Relaxed structures from a DFT study of atomic Si adsorbed on Ru(0001) precovered with 11.8 F per nm²

They can include metastable forms and reference structures, such as a clean host or a free molecule. Learned potentials proposed many of the starting structures, and made any amorphous part.

A slab (F12Ru64Si), relaxed in rev-vdW-DF2 with the first 32 atoms held:
77
Lattice="10.8425 0 0 -5.4212 9.3898 0 0 0 22.5" pbc="T T F"
Ru 0 1.565 6
Ru 2.711 1.565 6
Ru 5.421 1.565 6
Ru 8.132 1.565 6
Ru -1.355 3.912 6
Ru 1.355 3.912 6
Ru 4.066 3.912 6
Ru 6.777 3.912 6
Ru -2.711 6.26 6
Ru 0 6.26 6
Ru 2.711 6.26 6
Ru 5.421 6.26 6
Ru -4.066 8.607 6
Ru -1.355 8.607 6
Ru 1.355 8.607 6
Ru 4.066 8.607 6
Ru 1.355 0.783 8.138
Ru 4.066 0.783 8.138
Ru 6.777 0.783 8.138
Ru 9.487 0.783 8.138
Ru 0 3.13 8.138
Ru 2.711 3.13 8.138
Ru 5.421 3.13 8.138
Ru 8.132 3.13 8.138
Ru -1.355 5.477 8.138
Ru 1.355 5.477 8.138
Ru 4.066 5.477 8.138
Ru 6.777 5.477 8.138
Ru -2.711 7.825 8.138
Ru 0 7.825 8.138
Ru 2.711 7.825 8.138
Ru 5.421 7.825 8.138
Ru 0.013 1.564 10.309
Ru 2.723 1.578 10.264
Ru 5.429 1.567 10.302
Ru 8.135 1.572 10.259
Ru -1.345 3.915 10.273
Ru 1.353 3.908 10.282
Ru 4.059 3.905 10.262
Ru 6.786 3.908 10.26
Ru 5.42 6.248 10.266
Ru -2.704 6.266 10.307
Ru -0.003 6.254 10.283
Ru 2.713 6.259 10.275
Ru -4.055 8.611 10.257
Ru -1.335 8.606 10.263
Ru 1.345 8.602 10.262
Ru 4.057 8.611 10.262
Ru 1.45 0.741 12.327
Ru 9.434 0.766 12.33
Ru 2.719 3.141 12.341
Ru 8.09 3.112 12.321
Ru 5.417 3.218 12.348
Ru 6.737 5.449 12.322
Ru 1.37 5.484 12.319
Ru 4.064 5.51 12.341
Ru 0.015 7.826 12.343
Ru 2.735 7.796 12.316
Ru 5.454 7.842 12.298
Ru -2.699 7.908 12.314
Ru 6.864 0.731 12.356
Ru 4.04 0.766 12.351
Ru -0.045 3.213 12.38
Ru -1.297 5.393 12.39
F 0.106 1.556 13.782
F -2.654 6.322 13.791
F 2.772 0.045 13.963
F 8.156 0.218 13.993
F -0.678 4.288 14.044
F 5.509 4.652 13.967
F 3.548 6.783 13.967
Si 5.46 1.584 14.141
F 7.892 3.043 14.241
F 1.448 5.528 14.198
F 5.801 8.023 14.173
F 2.696 3.051 14.253
F -0.08 7.861 14.255

A slab (F12Ru64Si), relaxed in rev-vdW-DF2 with the first 32 atoms held:
77
Lattice="10.8425 0 0 -5.4212 9.3898 0 0 0 22.5" pbc="T T F"
Ru 0 1.565 6
Ru 2.711 1.565 6
Ru 5.421 1.565 6
Ru 8.132 1.565 6
Ru -1.355 3.912 6
Ru 1.355 3.912 6
Ru 4.066 3.912 6
Ru 6.777 3.912 6
Ru -2.711 6.26 6
Ru 0 6.26 6
Ru 2.711 6.26 6
Ru 5.421 6.26 6
Ru -4.066 8.607 6
Ru -1.355 8.607 6
Ru 1.355 8.607 6
Ru 4.066 8.607 6
Ru 1.355 0.783 8.138
Ru 4.066 0.783 8.138
Ru 6.777 0.783 8.138
Ru 9.487 0.783 8.138
Ru 0 3.13 8.138
Ru 2.711 3.13 8.138
Ru 5.421 3.13 8.138
Ru 8.132 3.13 8.138
Ru -1.355 5.477 8.138
Ru 1.355 5.477 8.138
Ru 4.066 5.477 8.138
Ru 6.777 5.477 8.138
Ru -2.711 7.825 8.138
Ru 0 7.825 8.138
Ru 2.711 7.825 8.138
Ru 5.421 7.825 8.138
Ru 5.423 1.549 10.257
Ru 8.137 1.545 10.26
Ru 0.005 1.561 10.278
Ru 2.702 1.558 10.273
Ru -1.355 3.918 10.299
Ru 1.359 3.903 10.286
Ru 4.068 3.901 10.287
Ru 6.774 3.907 10.273
Ru 0.019 6.247 10.283
Ru 2.698 6.243 10.271
Ru -2.703 6.26 10.296
Ru 5.422 6.252 10.277
Ru -4.067 8.588 10.28
Ru -1.347 8.607 10.255
Ru 1.364 8.591 10.298
Ru 4.064 8.6 10.259
Ru 9.479 0.738 12.319
Ru 1.353 0.787 12.322
Ru 4.065 0.829 12.308
Ru 2.694 3.112 12.317
Ru 5.451 3.099 12.314
Ru 8.161 3.077 12.321
Ru 4.068 5.456 12.289
Ru 5.393 7.806 12.332
Ru 6.773 0.841 12.364
Ru -0.027 3.078 12.366
Ru 1.317 5.45 12.392
Ru 6.797 5.434 12.37
Ru -1.334 5.483 12.363
Ru -0.07 7.833 12.367
Ru 2.778 7.768 12.374
Ru -2.651 7.858 12.35
F 1.321 2.256 13.928
F 2.684 4.661 13.917
F 5.451 4.688 13.908
F -4.098 8.576 13.879
F 6.691 2.221 13.98
F -1.398 3.189 13.978
F 0.097 5.441 14.04
F -2.808 5.501 13.99
F 4.084 7.223 13.983
F -1.348 7.724 14.038
F 9.532 0.585 14.231
F 4.007 1.061 14.214
Si 1.41 8.61 14.152

A slab (F12Ru64Si), relaxed in rev-vdW-DF2 with the first 32 atoms held:
77
Lattice="10.8425 0 0 -5.4212 9.3898 0 0 0 22.5" pbc="T T F"
Ru 0 1.565 6
Ru 2.711 1.565 6
Ru 5.421 1.565 6
Ru 8.132 1.565 6
Ru -1.355 3.912 6
Ru 1.355 3.912 6
Ru 4.066 3.912 6
Ru 6.777 3.912 6
Ru -2.711 6.26 6
Ru 0 6.26 6
Ru 2.711 6.26 6
Ru 5.421 6.26 6
Ru -4.066 8.607 6
Ru -1.355 8.607 6
Ru 1.355 8.607 6
Ru 4.066 8.607 6
Ru 1.355 0.783 8.138
Ru 4.066 0.783 8.138
Ru 6.777 0.783 8.138
Ru 9.487 0.783 8.138
Ru 0 3.13 8.138
Ru 2.711 3.13 8.138
Ru 5.421 3.13 8.138
Ru 8.132 3.13 8.138
Ru -1.355 5.477 8.138
Ru 1.355 5.477 8.138
Ru 4.066 5.477 8.138
Ru 6.777 5.477 8.138
Ru -2.711 7.825 8.138
Ru 0 7.825 8.138
Ru 2.711 7.825 8.138
Ru 5.421 7.825 8.138
Ru 0.002 1.569 10.293
Ru 2.716 1.581 10.264
Ru 5.423 1.564 10.284
Ru 8.13 1.583 10.264
Ru -1.349 3.912 10.277
Ru 1.355 3.913 10.278
Ru 4.054 3.9 10.264
Ru 6.793 3.899 10.264
Ru -2.704 6.256 10.291
Ru 0.004 6.255 10.277
Ru 2.708 6.256 10.293
Ru 5.421 6.255 10.283
Ru -4.062 8.611 10.283
Ru -1.335 8.6 10.264
Ru 1.339 8.6 10.264
Ru 4.065 8.608 10.281
Ru 4.004 0.744 12.344
Ru 6.843 0.745 12.349
Ru 1.374 0.786 12.332
Ru 9.476 0.787 12.327
Ru 0.001 3.133 12.349
Ru 2.713 3.129 12.34
Ru 8.13 3.129 12.341
Ru 5.424 3.203 12.344
Ru -1.352 5.475 12.349
Ru 1.353 5.475 12.349
Ru 4.072 5.459 12.333
Ru 6.779 5.466 12.317
Ru -2.699 7.829 12.317
Ru 0 7.827 12.341
Ru 2.701 7.833 12.327
Ru 5.425 7.823 12.331
F -0.01 0.156 13.91
F -3.944 6.972 13.91
F 3.927 6.974 13.909
F 2.806 0.109 13.975
F 8.007 0.071 13.98
F 5.375 4.558 13.975
Si 5.425 1.563 14.146
F -0.004 3.001 14.227
F 2.817 3.069 14.249
F -1.472 5.545 14.226
F 1.466 5.546 14.227
F 8.014 3.069 14.251
F -0.006 7.958 14.251

A slab (F12Ru64Si), relaxed in rev-vdW-DF2 with the first 32 atoms held:
77
Lattice="10.8425 0 0 -5.4212 9.3898 0 0 0 22.5" pbc="T T F"
Ru 0 1.565 6
Ru 2.711 1.565 6
Ru 5.421 1.565 6
Ru 8.132 1.565 6
Ru -1.355 3.912 6
Ru 1.355 3.912 6
Ru 4.066 3.912 6
Ru 6.777 3.912 6
Ru -2.711 6.26 6
Ru 0 6.26 6
Ru 2.711 6.26 6
Ru 5.421 6.26 6
Ru -4.066 8.607 6
Ru -1.355 8.607 6
Ru 1.355 8.607 6
Ru 4.066 8.607 6
Ru 1.355 0.783 8.138
Ru 4.066 0.783 8.138
Ru 6.777 0.783 8.138
Ru 9.487 0.783 8.138
Ru 0 3.13 8.138
Ru 2.711 3.13 8.138
Ru 5.421 3.13 8.138
Ru 8.132 3.13 8.138
Ru -1.355 5.477 8.138
Ru 1.355 5.477 8.138
Ru 4.066 5.477 8.138
Ru 6.777 5.477 8.138
Ru -2.711 7.825 8.138
Ru 0 7.825 8.138
Ru 2.711 7.825 8.138
Ru 5.421 7.825 8.138
Ru 0.003 1.563 10.262
Ru 2.718 1.579 10.264
Ru 5.423 1.565 10.303
Ru 8.128 1.581 10.261
Ru -1.356 3.921 10.267
Ru 1.364 3.921 10.269
Ru 4.061 3.907 10.267
Ru 6.785 3.906 10.264
Ru 5.421 6.245 10.287
Ru -2.708 6.259 10.287
Ru 0.004 6.265 10.269
Ru 2.713 6.258 10.289
Ru -4.045 8.614 10.277
Ru -1.338 8.6 10.269
Ru 1.342 8.601 10.267
Ru 4.053 8.61 10.275
Ru 1.372 0.812 12.329
Ru 9.477 0.81 12.312
Ru 0.001 3.098 12.285
Ru 2.711 3.134 12.339
Ru 8.13 3.137 12.335
Ru -1.329 5.444 12.325
Ru 1.333 5.443 12.326
Ru 5.426 7.886 12.3
Ru 4.001 0.742 12.354
Ru 6.847 0.743 12.355
Ru 5.423 3.221 12.352
Ru 4.064 5.491 12.396
Ru 6.801 5.502 12.36
Ru -2.712 7.801 12.353
Ru 0 7.817 12.353
Ru 2.715 7.812 12.355
F 2.715 0.086 13.948
F 8.112 0.076 13.949
F 0.024 1.717 13.918
F 5.358 4.623 13.972
F -3.422 6.659 13.984
F 3.4 6.673 13.979
Si 5.426 1.564 14.125
F 2.75 3.036 14.25
F 8.082 3.036 14.248
F -1.283 5.322 14.202
F 1.283 5.323 14.203
F 5.415 8.28 14.164
F -0.006 7.912 14.262
